Relaxed structures from a DFT study of Ge on Ti's site in TiC (Fm-3m)

They can include metastable forms and reference structures, such as a clean host or a free molecule. Learned potentials proposed many of the starting structures, and made any amorphous part.

A periodic cell (C64GeTi63), relaxed in PBEsol:
128
Lattice="0 8.5862 8.5862 8.5862 0 8.5862 8.5862 8.5862 0" pbc="T T T"
Ti 2.147 0.001 2.149
C 2.143 2.147 2.144
Ti 4.292 2.148 2.146
C 4.291 4.295 2.147
Ti 6.437 4.294 2.146
C 6.439 6.443 2.144
Ti 8.584 6.436 2.149
C 8.585 8.588 2.148
Ti 4.291 0.002 4.293
Ti 2.145 2.148 4.293
C 4.291 2.149 4.293
Ti 6.438 2.148 4.293
C 2.145 4.294 4.293
Ti 4.291 4.295 4.293
C 6.436 4.295 4.292
Ti 8.584 4.295 4.292
C 4.291 6.44 4.292
Ti 6.437 6.441 4.293
C 8.584 6.44 4.293
Ti 10.731 6.441 4.293
C 6.436 8.587 4.292
Ti 8.584 8.588 4.286
C 10.732 8.588 4.292
C 8.584 10.735 4.293
Ti 4.29 2.148 6.439
C 6.439 2.146 6.441
Ti 8.584 2.152 6.436
Ti 2.144 4.294 6.439
C 4.291 4.294 6.438
Ti 6.438 4.295 6.439
C 8.584 4.295 6.438
Ti 10.731 4.294 6.439
C 2.143 6.442 6.441
Ti 4.291 6.441 6.439
C 6.437 6.441 6.439
Ti 8.584 6.442 6.44
C 10.73 6.441 6.439
Ti 12.877 6.441 6.439
C 4.291 8.588 6.438
Ti 6.438 8.588 6.44
C 8.584 8.588 6.44
Ti 10.729 8.588 6.44
C 12.877 8.587 6.438
Ti 15.019 8.588 6.436
C 6.437 10.734 6.439
Ti 8.584 10.733 6.44
C 10.73 10.734 6.44
C 8.584 12.881 6.438
Ge 8.586 0.005 8.584
Ti 6.432 2.152 8.586
C 8.584 2.151 8.586
Ti 10.735 2.152 8.586
Ti 4.29 4.295 8.586
C 6.436 4.295 8.586
Ti 8.584 4.288 8.586
C 10.731 4.295 8.586
Ti 12.877 4.295 8.586
Ti 2.147 6.437 8.586
C 4.291 6.44 8.586
Ti 6.438 6.442 8.586
C 8.584 6.442 8.585
Ti 10.729 6.442 8.586
C 12.877 6.44 8.586
Ti 15.02 6.437 8.586
C 2.147 8.588 8.586
Ti 4.284 8.588 8.586
C 6.439 8.588 8.585
Ti 8.584 8.588 8.586
C 10.73 8.588 8.585
Ti 12.884 8.587 8.586
C 15.021 8.588 8.586
C 4.292 10.735 8.586
Ti 6.438 10.733 8.586
C 8.584 10.733 8.586
Ti 10.729 10.733 8.586
C 12.877 10.735 8.586
C 6.436 12.881 8.585
Ti 8.584 12.887 8.586
C 10.731 12.881 8.586
C 8.584 15.025 8.587
Ti 8.585 2.151 10.736
Ti 6.438 4.295 10.732
C 8.584 4.295 10.733
Ti 10.731 4.295 10.732
Ti 4.291 6.441 10.732
C 6.438 6.441 10.732
Ti 8.584 6.442 10.731
C 10.73 6.441 10.732
Ti 12.877 6.441 10.732
C 4.292 8.588 10.733
Ti 6.438 8.588 10.731
C 8.584 8.587 10.731
Ti 10.73 8.588 10.731
C 12.877 8.588 10.733
Ti 15.021 8.588 10.736
C 6.438 10.734 10.732
Ti 8.584 10.733 10.731
C 10.73 10.734 10.732
Ti 12.877 10.734 10.732
C 15.025 10.733 10.73
C 8.584 12.881 10.733
Ti 10.731 12.88 10.732
C 12.877 12.881 10.733
C 10.729 15.029 10.731
Ti 8.584 4.295 12.879
Ti 6.437 6.441 12.878
C 8.584 6.44 12.879
Ti 10.731 6.441 12.878
C 6.436 8.588 12.879
Ti 8.584 8.588 12.886
C 10.732 8.588 12.879
Ti 12.877 8.588 12.879
C 8.584 10.735 12.878
Ti 10.731 10.734 12.879
C 12.877 10.735 12.879
Ti 15.024 10.734 12.879
C 10.731 12.881 12.879
Ti 12.877 12.881 12.879
C 15.023 12.881 12.879
C 12.877 15.026 12.879
Ti 8.584 6.437 15.021
C 8.585 8.587 15.023
Ti 10.735 8.587 15.021
C 10.729 10.733 15.027
Ti 12.877 10.734 15.025
C 12.877 12.881 15.024
Ti 15.024 12.881 15.025
C 15.026 15.029 15.027
